Relaxed structures: Fd-3m Bi2Ru2O7(100) on Pm-3m Cu3Au(100)

1 cell of Bi2Ru2O7(100) on 4 of Cu3Au(100), with [01-1] along [010]; the film is strained by +2.6% and +2.6% in the plane and −1.4% along its normal. The learned potential PET-MAD placed the film on the substrate, for up to three pairs of terminations. DFT then relaxed up to 6 Å on each side of the interface, with the rest of the substrate held and the rest of the film rigid, and the same atoms of each slab alone.

The strained slab of Fd-3m Bi2Ru2O7(100) alone (10 Bi, 35 O and 10 Ru atoms), relaxed in r2SCAN+rVV10:
55
Lattice="7.4519 0 0 0 7.4519 0 0 0 25.6" pbc="T T F"
Bi 6.897 3.219 6.738
Ru 3.146 7.434 6.989
O 3.17 5.671 7.311
O 6.885 5.199 7.468
O 4.62 0.726 7.646
O 1.656 0.695 7.66
O 4.896 3.405 7.735
O 1.421 3.392 7.771
O 6.871 1.929 8.463
Bi 1.222 5.279 8.865
Bi 5.07 5.253 8.855
Ru 1.279 1.859 9.111
Ru 5.017 1.888 9.089
O 3.147 1.803 9.716
O 3.16 5.542 10.208
O 0.978 3.427 10.306
O 5.333 3.405 10.301
O 0.907 0.444 10.355
O 5.333 0.457 10.37
O 6.901 5.559 10.785
Bi 3.275 0.043 11.393
Ru 6.862 7.395 11.527
Ru 6.87 3.731 11.559
Bi 3.058 3.866 11.692
O 6.927 1.826 12.32
O 3.13 1.885 12.807
O 5.34 4.024 12.81
O 0.944 4.089 12.77
O 5.384 6.954 12.754
O 0.833 7.086 12.869
O 3.14 5.5 13.289
Bi 1.165 1.609 14
Ru 5.066 5.571 14.032
Bi 4.996 1.947 14.137
Ru 1.278 5.54 14.108
O 6.868 5.564 14.838
O 1.763 7.123 15.217
O 4.756 3.991 15.285
O 1.794 4.189 15.305
O 4.758 7.101 15.312
O 6.815 1.822 15.441
O 3.282 1.855 15.836
Ru 3.158 3.716 16.505
Ru 3.197 7.447 16.511
Bi 6.607 3.766 16.779
Bi 6.591 7.361 16.761
O 3.249 5.586 17.15
O 4.683 3.578 17.817
O 4.71 0.119 17.862
O 1.985 0.339 17.942
O 1.99 3.429 18.018
O 6.486 5.546 18.183
O 7.042 1.867 18.278
Ru 1.364 1.866 18.618
Bi 4.499 5.571 18.857

The interface (16 Au, 10 Bi, 48 Cu, 35 O and 10 Ru atoms), relaxed in r2SCAN+rVV10:
119
Lattice="7.4519 0 0 0 7.4519 0 0 0 40.32" pbc="T T F"
Cu 3.724 1.86 6.649
Cu 7.449 1.86 6.649
Cu 1.861 3.721 6.65
Cu 5.587 3.721 6.65
Cu 3.724 5.586 6.649
Cu 7.449 5.586 6.649
Cu 1.861 7.447 6.65
Cu 5.587 7.447 6.65
Cu 1.861 1.862 8.447
Cu 5.587 1.862 8.447
Cu 1.861 5.588 8.447
Cu 5.587 5.588 8.447
Au 3.725 0 8.455
Au 7.451 0 8.455
Au 3.725 3.726 8.455
Au 7.451 3.726 8.455
Cu 3.717 1.862 10.314
Cu 7.443 1.862 10.314
Cu 1.861 3.724 10.315
Cu 5.587 3.724 10.315
Cu 3.717 5.588 10.314
Cu 7.443 5.588 10.314
Cu 1.861 7.45 10.315
Cu 5.587 7.45 10.315
Au 0 0 12.166
Au 3.726 0 12.166
Cu 1.863 1.863 12.166
Cu 5.589 1.863 12.166
Au 0 3.726 12.166
Au 3.726 3.726 12.166
Cu 1.863 5.589 12.166
Cu 5.589 5.589 12.166
Cu 1.863 0 14.029
Cu 5.589 0 14.029
Cu 0 1.863 14.029
Cu 3.726 1.863 14.029
Cu 1.863 3.726 14.029
Cu 5.589 3.726 14.029
Cu 0 5.589 14.029
Cu 3.726 5.589 14.029
Cu 1.864 1.869 15.847
Au 0.009 0.011 15.869
Au 3.716 0.01 15.869
Cu 5.589 1.869 15.89
Au 3.729 3.715 15.879
Au 7.45 3.716 15.874
Cu 5.589 5.584 15.864
Cu 1.867 5.591 15.988
Cu 5.579 0.059 17.679
Cu 1.867 0.171 17.732
Cu 1.867 3.589 17.736
Cu 3.829 5.572 17.681
Cu 7.362 5.57 17.669
Cu 3.748 1.878 17.786
Cu 7.433 1.889 17.782
Cu 5.591 3.641 17.77
Cu 1.881 5.626 19.164
Au 3.836 7.432 19.537
Au 7.333 7.406 19.498
Au 3.666 3.746 19.611
Au 0.071 3.8 19.605
Cu 5.578 5.5 19.561
Cu 1.834 1.851 19.771
Cu 5.616 1.912 19.792
Bi 1.856 6.688 21.642
O 1.636 1.423 21.697
Ru 5.554 4.003 21.729
O 5.771 2.062 21.777
O 7.189 4.069 22.588
O 3.999 4.208 22.585
O 7.283 6.951 22.631
O 3.795 7.031 22.677
Bi 7.382 1.643 23.237
O 1.839 5.423 23.413
Bi 3.551 1.499 23.83
Ru 0.011 5.464 24.016
Ru 3.693 5.461 24.011
O 5.584 5.358 24.679
O 5.486 1.682 24.769
O 0.302 3.947 25.212
O 3.441 7.032 25.166
O 3.411 4.017 25.266
O 0.448 6.77 25.257
O 1.979 1.667 25.642
Bi 5.694 3.616 26.226
Ru 1.859 3.513 26.395
Ru 1.875 7.29 26.407
Bi 5.536 7.414 26.525
O 1.947 5.39 27.174
O 3.416 0.202 27.624
O 0.403 3.066 27.608
O 0.359 0.137 27.664
O 3.304 3.199 27.723
O 5.602 5.45 27.661
O 5.612 1.612 28.143
Ru 0.085 1.683 28.886
Bi 3.636 5.174 28.854
Ru 3.75 1.652 28.962
Bi 0.016 5.512 28.991
O 1.888 1.677 29.692
O 7.227 0.103 30.139
O 4.234 3.236 30.071
O 4.266 0.302 30.159
O 7.23 3.214 30.166
O 1.834 5.386 30.295
O 5.753 5.42 30.69
Ru 5.668 3.56 31.365
Ru 5.63 7.28 31.359
Bi 1.61 3.474 31.614
Bi 1.626 7.331 31.633
O 5.72 1.699 32.004
O 7.182 3.683 32.716
O 7.155 7.142 32.67
O 4.457 3.903 32.796
O 4.462 6.993 32.872
O 1.506 1.659 33.037
O 2.062 5.432 33.132
Ru 3.835 5.431 33.472
Bi 6.97 1.684 33.711
